Relaxed structures: Pnma YF3(010) on P42/ncm AuBr(001)

2 cells of YF3(010) on 3 of AuBr(001), with [001] along [100]; the film is strained by −1.5% and −3.6% in the plane and +1.8% along its normal. The learned potential PET-MAD placed the film on the substrate, for up to three pairs of terminations. DFT then relaxed up to 6 Å on each side of the interface, with the rest of the substrate held and the rest of the film rigid, and the same atoms of each slab alone.

The interface (18 Au, 18 Br, 72 F and 24 Y atoms), relaxed in r2SCAN+rVV10:
132
Lattice="4.1836 0 0 0 12.5509 0 0 0 53.76" pbc="T T F"
Br 0.002 2.089 7.416
Br 0.002 6.273 7.416
Br 0.002 10.457 7.416
Au 1.048 1.041 9.409
Au 3.141 3.131 9.411
Au 1.048 5.225 9.409
Au 3.141 7.314 9.411
Au 1.048 9.409 9.409
Au 3.141 11.498 9.411
Br 2.095 4.176 11.395
Br 2.095 8.36 11.395
Br 2.095 12.544 11.395
Br 0 2.092 13.698
Br 0 6.275 13.698
Br 0 10.459 13.698
Au 3.138 1.046 15.684
Au 1.046 3.138 15.684
Au 3.138 5.23 15.684
Au 1.046 7.321 15.684
Au 3.138 9.413 15.684
Au 1.046 11.505 15.684
Br 2.092 0 17.67
Br 2.092 4.184 17.67
Br 2.092 8.367 17.67
Br 4.17 6.299 19.899
Br 0.026 2.064 20.027
Br 0.026 10.465 19.96
Au 1.013 5.248 21.884
Au 3.152 7.337 21.902
Au 1.091 9.416 21.935
Au 1.083 1.026 22.013
Au 3.119 3.152 21.959
Au 3.196 11.488 21.972
Br 1.994 4.221 23.896
Br 2.137 8.351 23.917
Br 2.197 12.534 23.974
F 0.557 0.983 26.338
F 0.541 7.213 26.328
F 3.694 10.379 26.309
F 3.697 4.09 26.351
F 2.777 0.067 27.568
Y 3.497 2.284 27.623
F 1.474 3.211 27.599
Y 0.746 5.423 27.621
F 2.768 6.346 27.586
Y 3.498 8.561 27.592
F 1.472 9.479 27.555
Y 0.75 11.697 27.592
F 0.587 0.984 28.925
F 3.659 4.131 28.938
F 0.581 7.275 28.923
F 3.666 10.403 28.91
F 2.699 2.042 29.793
F 1.549 5.188 29.793
F 2.692 8.327 29.781
F 1.555 11.455 29.781
Y 1.347 0.765 31.093
F 0.741 2.965 31.095
Y 2.899 3.907 31.097
F 3.506 6.107 31.096
Y 1.347 7.047 31.092
F 0.741 9.244 31.095
Y 2.901 10.181 31.088
F 3.507 12.377 31.094
F 2.704 2.038 32.38
F 1.543 5.176 32.38
F 2.704 8.314 32.38
F 1.543 11.452 32.38
F 0.611 0.983 33.279
F 3.637 4.122 33.278
F 0.611 7.258 33.279
F 3.637 10.397 33.278
F 2.835 0.057 34.569
Y 3.432 2.249 34.57
F 1.413 3.194 34.569
Y 0.818 5.386 34.571
F 2.835 6.332 34.569
Y 3.432 8.525 34.57
F 1.413 9.47 34.569
Y 0.818 11.661 34.571
F 0.61 0.985 35.862
F 3.638 4.122 35.862
F 0.61 7.26 35.862
F 3.638 10.398 35.862
F 2.701 2.041 36.758
F 1.544 5.177 36.759
F 2.701 8.316 36.758
F 1.544 11.453 36.759
Y 2.907 3.913 38.05
Y 2.907 10.189 38.05
Y 1.338 0.775 38.05
F 0.743 2.967 38.051
F 3.503 6.105 38.051
Y 1.338 7.05 38.05
F 0.743 9.243 38.051
F 3.503 12.38 38.051
F 2.704 2.038 39.341
F 1.543 5.176 39.341
F 2.704 8.314 39.341
F 1.543 11.452 39.341
F 0.611 0.983 40.24
F 3.637 4.122 40.239
F 0.611 7.258 40.24
F 3.637 10.397 40.239
F 2.837 0.054 41.531
Y 3.433 2.252 41.539
F 1.411 3.193 41.532
Y 0.814 5.389 41.54
F 2.837 6.33 41.531
Y 3.433 8.527 41.539
F 1.411 9.469 41.532
Y 0.814 11.665 41.54
F 0.61 0.98 42.838
F 3.638 4.117 42.837
F 0.61 7.255 42.838
F 3.638 10.392 42.837
F 2.681 2.035 43.711
F 1.566 5.173 43.711
F 2.681 8.311 43.711
F 1.566 11.448 43.711
Y 1.403 0.748 45.034
Y 2.843 3.886 45.035
Y 1.403 7.023 45.034
Y 2.843 10.162 45.035
F 0.69 2.961 45.062
F 3.559 6.098 45.06
F 0.69 9.236 45.062
F 3.559 12.373 45.06
F 2.656 2.076 46.325
F 1.589 5.213 46.324
F 2.656 8.351 46.325
F 1.589 11.489 46.324

The strained slab of Pnma YF3(010) alone (72 F and 24 Y atoms), relaxed in r2SCAN+rVV10:
96
Lattice="4.1836 0 0 0 12.5509 0 0 0 33.6" pbc="T T F"
F 0.561 0.956 6.81
F 3.69 4.093 6.81
F 0.561 7.231 6.81
F 3.69 10.369 6.81
F 2.777 0.069 8.064
Y 3.503 2.283 8.091
F 1.474 3.207 8.064
Y 0.748 5.421 8.091
F 2.777 6.345 8.064
Y 3.503 8.559 8.091
F 1.474 9.483 8.063
Y 0.748 11.697 8.091
F 0.588 0.992 9.409
F 3.662 4.13 9.409
F 0.588 7.267 9.41
F 3.662 10.405 9.409
F 2.701 2.046 10.276
F 1.551 5.184 10.276
F 2.701 8.321 10.276
F 1.552 11.46 10.275
Y 1.349 0.77 11.58
F 0.743 2.967 11.584
Y 2.902 3.908 11.58
F 3.508 6.105 11.583
Y 1.349 7.045 11.58
F 0.743 9.243 11.584
Y 2.902 10.183 11.58
F 3.508 12.38 11.584
F 2.706 2.04 12.87
F 1.545 5.178 12.87
F 2.706 8.316 12.87
F 1.545 11.454 12.87
F 0.613 0.985 13.769
F 3.639 4.124 13.768
F 0.613 7.26 13.769
F 3.639 10.399 13.768
F 2.837 0.058 15.059
Y 3.434 2.251 15.06
F 1.415 3.196 15.059
Y 0.82 5.388 15.06
F 2.837 6.334 15.059
Y 3.434 8.527 15.06
F 1.415 9.472 15.059
Y 0.82 11.663 15.06
F 0.612 0.987 16.352
F 3.64 4.124 16.352
F 0.612 7.262 16.352
F 3.64 10.4 16.352
F 2.703 2.042 17.247
F 1.546 5.179 17.249
F 2.703 8.318 17.247
F 1.546 11.454 17.249
Y 1.34 0.777 18.54
F 0.745 2.969 18.541
Y 2.909 3.915 18.54
F 3.505 6.107 18.541
Y 1.34 7.052 18.54
F 0.745 9.245 18.541
Y 2.909 10.191 18.54
F 3.505 12.382 18.541
F 2.706 2.04 19.831
F 1.545 5.178 19.831
F 2.706 8.316 19.831
F 1.545 11.454 19.831
F 0.613 0.985 20.73
F 3.639 4.124 20.729
F 0.613 7.26 20.73
F 3.639 10.399 20.729
F 2.839 0.056 22.02
Y 3.435 2.253 22.029
F 1.413 3.195 22.021
Y 0.816 5.391 22.03
F 2.839 6.332 22.02
Y 3.435 8.529 22.029
F 1.413 9.47 22.021
Y 0.816 11.667 22.03
F 0.612 0.981 23.328
F 3.64 4.118 23.326
F 0.612 7.257 23.328
F 3.64 10.394 23.326
F 2.683 2.037 24.201
F 1.568 5.175 24.201
F 2.683 8.312 24.201
F 1.568 11.45 24.201
Y 1.405 0.75 25.523
Y 2.845 3.888 25.524
Y 1.405 7.025 25.523
Y 2.845 10.164 25.524
F 0.692 2.963 25.552
F 3.561 6.1 25.55
F 0.692 9.238 25.552
F 3.561 12.375 25.55
F 2.658 2.078 26.815
F 1.591 5.215 26.814
F 2.658 8.353 26.815
F 1.591 11.491 26.814
